Relaxed point defects in IrSiS (P21/c)

Each is one defect in a periodic cell, named by the atoms that it adds and removes. Nearby atoms may have rearranged, and its site needn't be the most stable one. Unless it was free, the lattice is the bulk crystal's, which may come from another functional.

S in place of one Si atom (Ir24S25Si23, charge +2), loosely relaxed in r2SCAN+rVV10:
72
Lattice="1.4458 0 11.0417 8.042 -5.8839 -5.5203 8.042 5.8839 -5.5203" pbc="T T T"
Si 14.743 -0.779 -10.016
S 13.291 0.664 -9.033
Ir 13.099 0.003 -6.695
S 15.234 0.776 -6.507
S 12.218 2.298 -6.253
S 9.749 -2.276 -4.77
S 9.749 3.608 -4.774
Si 6.699 -0.766 -4.494
Si 12.537 -0.765 -4.488
Ir 8.941 0.013 -4.369
Ir 14.823 0.062 -4.395
Ir 6.072 -2.922 -3.885
Ir 11.928 -2.91 -3.907
Ir 6.078 2.96 -3.905
Ir 11.925 2.969 -3.896
Si 8.303 -3.691 -3.797
Si 8.309 2.167 -3.782
S 5.262 0.665 -3.495
S 11.108 0.662 -3.493
S 14.49 -0.653 -2.068
S 8.631 -0.728 -2.005
S 8.705 5.176 -2.039
Si 5.615 3.686 -1.751
Si 5.592 -2.152 -1.737
Si 11.463 -2.186 -1.731
Si 11.454 3.698 -1.725
Ir 7.834 -2.981 -1.582
Ir 7.861 2.937 -1.61
Ir 4.98 -0.014 -1.134
Ir 10.819 -0.05 -1.131
Ir 16.653 -0.024 -1.133
Si 7.209 0.763 -1.01
Si 13.038 0.774 -1.015
S 10.038 -3.617 -0.717
S 4.177 2.286 -0.733
S 10.017 2.261 -0.726
S 13.395 -2.277 0.738
S 7.564 3.601 0.743
S 7.56 -2.262 0.76
Si 4.511 -0.759 1.031
Si 10.354 -0.771 1.043
Ir 0.885 0.03 1.173
Ir 6.747 0.031 1.15
Ir 12.589 0.021 1.153
Ir 9.718 -2.92 1.635
Ir 9.724 2.958 1.628
Si 6.115 2.174 1.742
Si 6.116 -3.666 1.768
Si 11.956 -3.705 1.751
Si 11.953 2.172 1.753
S 8.916 -5.216 2.048
S 3.071 0.68 2.027
S 8.914 0.662 2.035
S 6.451 -0.663 3.516
S 12.34 -0.664 3.547
Si 9.26 -2.175 3.798
Si 9.254 3.707 3.792
Ir 5.643 -2.961 3.927
Ir 11.496 -2.967 3.92
Ir 5.648 2.92 3.899
Ir 11.489 2.922 3.918
Ir 2.755 -0.03 4.386
Ir 8.63 -0.029 4.39
Si 5.013 0.771 4.511
Si 10.855 0.777 4.52
S 7.813 -3.607 4.798
S 7.817 2.274 4.784
S 5.348 -2.273 6.277
Si 2.313 -0.783 6.552
Ir 4.536 0.03 6.67
S 4.247 -0.66 9.034
Si 2.809 0.766 10.032

S in place of one Si atom (Ir24S25Si23, charge -2), loosely relaxed in r2SCAN+rVV10:
72
Lattice="1.4458 0 11.0417 8.042 -5.8839 -5.5203 8.042 5.8839 -5.5203" pbc="T T T"
Si 14.752 -0.755 -10.003
Ir 12.862 -0.009 -6.831
S 15.017 0.758 -6.345
S 12.146 2.262 -6.31
S 9.734 3.606 -4.805
S 9.737 -2.283 -4.749
Si 12.653 -0.709 -4.603
Si 6.702 -0.765 -4.497
Ir 8.933 0.022 -4.4
Ir 14.815 0.048 -4.115
Ir 6.054 -2.912 -3.924
Ir 11.945 -2.891 -3.938
Ir 6.077 2.968 -3.923
Ir 11.898 2.958 -3.917
Si 8.299 2.166 -3.8
Si 8.271 -3.72 -3.731
S 11.102 0.641 -3.537
S 5.277 0.678 -3.504
S 8.816 5.058 -2.111
S 8.581 -0.735 -2.017
S 14.518 -0.658 -1.942
Si 5.539 -2.176 -1.755
Si 11.436 -2.189 -1.767
Si 5.591 3.739 -1.776
Si 11.398 3.689 -1.763
Ir 7.838 2.889 -1.646
Ir 7.707 -2.963 -1.527
Ir 10.801 -0.042 -1.178
Ir 4.94 -0.029 -1.138
Ir 16.682 -0.027 -1.109
Si 7.173 0.756 -1.027
Si 13.016 0.778 -1.033
S 10.009 -3.615 -0.75
S 4.167 2.296 -0.756
S 9.986 2.245 -0.747
S 13.378 -2.265 0.738
S 7.524 -2.292 0.783
S 7.541 3.632 0.762
Si 4.491 -0.772 1.019
Si 10.32 -0.764 0.995
Ir 6.72 0.032 1.14
Ir 12.536 0.041 1.108
Ir 0.898 0.029 1.163
Ir 9.736 -2.916 1.607
Ir 9.701 2.976 1.614
Si 11.952 -3.694 1.74
Si 6.111 2.197 1.728
Si 11.922 2.184 1.723
Si 6.082 -3.716 1.801
S 14.716 0.687 1.906
S 3.091 0.682 2.013
S 8.887 0.669 2.008
S 9.038 -5.211 2.057
S 6.422 -0.662 3.503
S 12.206 -0.663 3.461
Si 9.246 -2.178 3.772
Si 9.241 3.711 3.784
Ir 11.475 -2.961 3.912
Ir 5.595 -2.945 3.928
Ir 5.634 2.922 3.904
Ir 11.456 2.913 3.892
Ir 2.799 -0.063 4.387
Ir 8.593 -0.037 4.371
Si 4.997 0.774 4.499
Si 10.818 0.766 4.484
S 7.807 -3.602 4.767
S 7.798 2.275 4.768
S 5.332 -2.263 6.27
Si 2.331 -0.76 6.548
Ir 4.563 0.047 6.669
S 4.23 -0.656 9.019
Si 2.814 0.778 10.034

S in place of one Si atom (Ir24S25Si23, charge -4), loosely relaxed in r2SCAN+rVV10:
72
Lattice="1.4458 0 11.0417 8.042 -5.8839 -5.5203 8.042 5.8839 -5.5203" pbc="T T T"
Si 14.741 -0.741 -10.006
Ir 12.863 0 -6.837
S 12.187 2.29 -6.354
S 15.019 0.783 -6.305
S 9.728 3.613 -4.802
S 9.702 -2.307 -4.711
Si 12.647 -0.707 -4.609
Si 6.688 -0.797 -4.535
Ir 8.927 0.015 -4.396
Ir 14.81 0.04 -4.102
Ir 11.933 -2.885 -3.93
Ir 6.078 2.973 -3.92
Ir 11.898 2.957 -3.946
Si 8.297 2.16 -3.797
Si 8.125 -3.68 -3.609
S 11.098 0.637 -3.549
S 5.283 0.666 -3.52
S 8.796 5.099 -2.084
S 8.606 -0.773 -1.973
Si 5.708 -2.226 -1.881
S 14.515 -0.663 -1.933
Si 11.457 -2.195 -1.755
Si 5.588 3.747 -1.776
Si 11.372 3.685 -1.791
Ir 7.835 2.89 -1.645
Ir 7.86 -2.978 -1.362
Ir 4.986 -0.062 -1.171
Ir 10.802 -0.051 -1.177
Ir 16.682 -0.031 -1.123
Si 7.191 0.738 -1.023
Si 13.004 0.776 -1.038
S 9.974 2.243 -0.762
S 4.178 2.285 -0.762
S 10.111 -3.616 -0.698
S 13.388 -2.259 0.751
S 7.527 3.63 0.759
S 7.54 -2.27 0.908
Si 4.495 -0.777 0.99
Si 10.329 -0.763 1.002
Ir 12.533 0.048 1.11
Ir 0.863 0.048 1.182
Ir 6.716 0.036 1.157
Ir 9.779 -2.911 1.64
Ir 9.677 2.981 1.618
Si 6.094 2.197 1.724
Si 11.902 2.193 1.711
Si 6.083 -3.715 1.79
Si 11.977 -3.689 1.766
S 14.704 0.709 1.877
S 3.076 0.684 1.993
S 8.884 0.672 2
S 9.043 -5.208 2.051
S 6.408 -0.658 3.514
S 12.209 -0.662 3.475
Si 9.248 -2.178 3.781
Si 9.255 3.712 3.792
Ir 11.478 -2.962 3.942
Ir 5.545 -2.95 3.896
Ir 5.655 2.917 3.905
Ir 11.464 2.912 3.886
Ir 2.805 -0.064 4.378
Ir 8.608 -0.026 4.357
Si 4.997 0.773 4.503
Si 10.826 0.768 4.495
S 7.776 -3.613 4.645
S 7.812 2.276 4.771
S 5.21 -2.262 6.22
Si 2.325 -0.76 6.543
Ir 4.548 0.05 6.677
Ir 7.39 -2.907 6.929
S 4.247 -0.662 9.03
Si 2.813 0.779 10.06

S in place of one Si atom (Ir24S25Si23, charge +1, atomic moments summing to 0.9 μB), loosely relaxed in r2SCAN+rVV10:
72
Lattice="1.4458 0 11.0417 8.042 -5.8839 -5.5203 8.042 5.8839 -5.5203" pbc="T T T"
Si 14.74 -0.763 -10.019
S 13.295 0.683 -9.101
Ir 12.97 -0.036 -6.715
S 15.18 0.75 -6.491
S 12.208 2.278 -6.256
S 9.754 -2.275 -4.766
S 9.747 3.61 -4.769
Si 6.709 -0.761 -4.494
Si 12.568 -0.76 -4.523
Ir 8.945 0.02 -4.365
Ir 14.828 0.039 -4.317
Ir 6.082 -2.913 -3.901
Ir 11.934 -2.908 -3.907
Ir 6.082 2.967 -3.905
Ir 11.927 2.966 -3.896
Si 8.306 -3.692 -3.783
Si 8.31 2.172 -3.773
S 5.273 0.67 -3.495
S 11.12 0.652 -3.498
S 8.62 -0.734 -2.001
S 14.506 -0.649 -2.044
S 8.693 5.194 -2.012
Si 5.588 3.689 -1.754
Si 5.592 -2.168 -1.744
Si 11.466 -2.18 -1.738
Si 11.453 3.702 -1.728
Ir 7.828 -2.983 -1.569
Ir 7.844 2.938 -1.602
Ir 4.978 -0.029 -1.135
Ir 10.813 -0.044 -1.144
Ir 16.677 -0.024 -1.13
Si 7.203 0.761 -1.006
Si 13.038 0.776 -1.021
S 10.038 -3.609 -0.722
S 4.175 2.268 -0.73
S 10.012 2.266 -0.734
S 13.397 -2.269 0.739
S 7.56 -2.278 0.772
S 7.559 3.606 0.754
Si 4.514 -0.766 1.031
Si 10.355 -0.764 1.033
Ir 12.582 0.029 1.133
Ir 0.888 0.029 1.186
Ir 6.748 0.029 1.154
Ir 9.74 -2.912 1.633
Ir 9.728 2.966 1.625
Si 6.114 2.174 1.744
Si 11.953 2.176 1.75
Si 6.118 -3.69 1.779
Si 11.967 -3.703 1.752
S 3.08 0.676 2.027
S 8.916 0.667 2.029
S 8.981 -5.212 2.053
S 6.448 -0.661 3.517
S 12.304 -0.665 3.522
Si 9.267 -2.17 3.793
Si 9.261 3.71 3.79
Ir 5.64 -2.958 3.927
Ir 11.497 -2.968 3.922
Ir 5.651 2.92 3.904
Ir 11.489 2.917 3.918
Ir 2.756 -0.029 4.387
Ir 8.627 -0.025 4.385
Si 5.012 0.772 4.511
Si 10.85 0.774 4.52
S 7.823 -3.601 4.784
S 7.823 2.279 4.784
S 5.351 -2.27 6.276
Si 2.326 -0.771 6.558
Ir 4.557 0.035 6.668
S 4.249 -0.664 9.037
Si 2.817 0.765 10.041

S in place of one Si atom (Ir24S25Si23, charge -1, atomic moments summing to 0.8 μB), relaxed in r2SCAN+rVV10:
72
Lattice="1.4458 0 11.0417 8.042 -5.8839 -5.5203 8.042 5.8839 -5.5203" pbc="T T T"
Si 14.742 -0.761 -10.01
Ir 12.865 -0.014 -6.846
S 15.025 0.753 -6.364
S 12.157 2.263 -6.295
S 9.74 -2.279 -4.763
S 9.734 3.605 -4.793
Si 12.657 -0.715 -4.614
Si 6.699 -0.765 -4.496
Ir 8.932 0.02 -4.394
Ir 14.836 0.043 -4.147
Ir 6.061 -2.915 -3.914
Ir 11.942 -2.892 -3.943
Ir 6.075 2.962 -3.922
Ir 11.902 2.957 -3.911
Si 8.281 -3.715 -3.753
Si 8.298 2.166 -3.79
S 11.108 0.635 -3.535
S 5.27 0.673 -3.5
S 8.746 5.122 -2.074
S 8.587 -0.737 -2.014
S 14.516 -0.656 -1.96
Si 11.441 -2.184 -1.771
Si 5.574 3.73 -1.782
Si 5.551 -2.175 -1.75
Si 11.416 3.694 -1.749
Ir 7.83 2.912 -1.63
Ir 7.745 -2.981 -1.547
Ir 10.797 -0.045 -1.174
Ir 4.948 -0.03 -1.138
Ir 16.679 -0.029 -1.112
Si 7.176 0.761 -1.021
Si 13.016 0.778 -1.035
S 4.162 2.287 -0.755
S 10.002 -3.618 -0.748
S 9.986 2.255 -0.747
S 13.377 -2.265 0.733
S 7.529 -2.29 0.78
S 7.542 3.631 0.761
Si 4.491 -0.773 1.022
Si 10.317 -0.763 1.001
Ir 6.721 0.03 1.142
Ir 12.533 0.036 1.105
Ir 0.89 0.025 1.165
Ir 9.731 -2.914 1.61
Ir 9.705 2.972 1.613
Si 11.953 -3.698 1.736
Si 6.106 2.192 1.727
Si 11.925 2.182 1.729
Si 6.091 -3.717 1.806
S 14.714 0.686 1.896
S 3.08 0.679 2.015
S 8.886 0.669 2.013
S 9.043 -5.212 2.063
S 6.422 -0.66 3.504
S 12.211 -0.665 3.463
Si 9.245 -2.175 3.776
Si 9.241 3.71 3.783
Ir 11.472 -2.963 3.909
Ir 5.603 -2.946 3.931
Ir 5.632 2.924 3.9
Ir 11.459 2.916 3.899
Ir 2.773 -0.049 4.384
Ir 8.596 -0.032 4.375
Si 4.993 0.776 4.495
Si 10.819 0.768 4.49
S 7.808 -3.601 4.772
S 7.798 2.275 4.769
S 5.337 -2.265 6.273
Si 2.325 -0.762 6.551
Ir 4.56 0.041 6.659
S 4.234 -0.662 9.02
Si 2.813 0.771 10.031

S in place of one Si atom (Ir24S25Si23, charge -3, atomic moments summing to 0.8 μB), loosely relaxed in r2SCAN+rVV10:
72
Lattice="1.4458 0 11.0417 8.042 -5.8839 -5.5203 8.042 5.8839 -5.5203" pbc="T T T"
Si 14.73 -0.744 -10.011
Ir 12.874 -0.009 -6.85
S 15.032 0.781 -6.324
S 12.197 2.29 -6.34
S 9.725 3.613 -4.794
S 9.705 -2.305 -4.719
Si 12.652 -0.714 -4.618
Si 6.685 -0.796 -4.535
Ir 8.927 0.013 -4.391
Ir 14.83 0.034 -4.134
Ir 11.935 -2.887 -3.935
Ir 6.075 2.969 -3.92
Ir 11.899 2.955 -3.946
Si 8.295 2.16 -3.791
Si 8.127 -3.672 -3.626
S 11.102 0.633 -3.546
S 5.276 0.664 -3.517
S 8.73 5.145 -2.053
S 8.609 -0.775 -1.976
Si 5.71 -2.227 -1.878
S 14.516 -0.661 -1.949
Si 11.46 -2.192 -1.756
Si 5.577 3.734 -1.78
Si 11.386 3.69 -1.78
Ir 7.83 2.904 -1.633
Ir 7.868 -2.998 -1.365
Ir 4.991 -0.061 -1.172
Ir 10.797 -0.051 -1.173
Ir 16.684 -0.03 -1.123
Si 7.196 0.738 -1.022
Si 13.004 0.776 -1.042
S 4.174 2.278 -0.754
S 9.975 2.251 -0.763
S 10.118 -3.615 -0.698
S 13.388 -2.26 0.745
S 7.53 3.631 0.759
S 7.549 -2.275 0.906
Si 4.494 -0.778 0.991
Si 10.325 -0.762 1.006
Ir 12.531 0.041 1.105
Ir 6.718 0.032 1.154
Ir 0.852 0.051 1.195
Ir 9.779 -2.908 1.645
Ir 9.68 2.978 1.618
Si 6.093 2.191 1.722
Si 11.904 2.19 1.714
Si 6.092 -3.715 1.798
Si 11.978 -3.691 1.762
S 14.701 0.711 1.873
S 3.067 0.682 2.001
S 8.881 0.673 2.003
S 9.049 -5.207 2.057
S 6.409 -0.658 3.513
S 12.217 -0.662 3.475
Si 9.247 -2.175 3.786
Si 9.255 3.711 3.79
Ir 5.551 -2.951 3.898
Ir 11.478 -2.962 3.942
Ir 5.655 2.918 3.9
Ir 11.468 2.915 3.893
Ir 2.783 -0.052 4.377
Ir 8.61 -0.021 4.359
Si 4.994 0.776 4.498
Si 10.829 0.77 4.5
S 7.777 -3.613 4.649
S 7.812 2.277 4.77
S 5.213 -2.264 6.22
Si 2.321 -0.761 6.547
Ir 4.545 0.045 6.666
Ir 7.391 -2.905 6.93
S 4.249 -0.664 9.031
Si 2.813 0.776 10.063
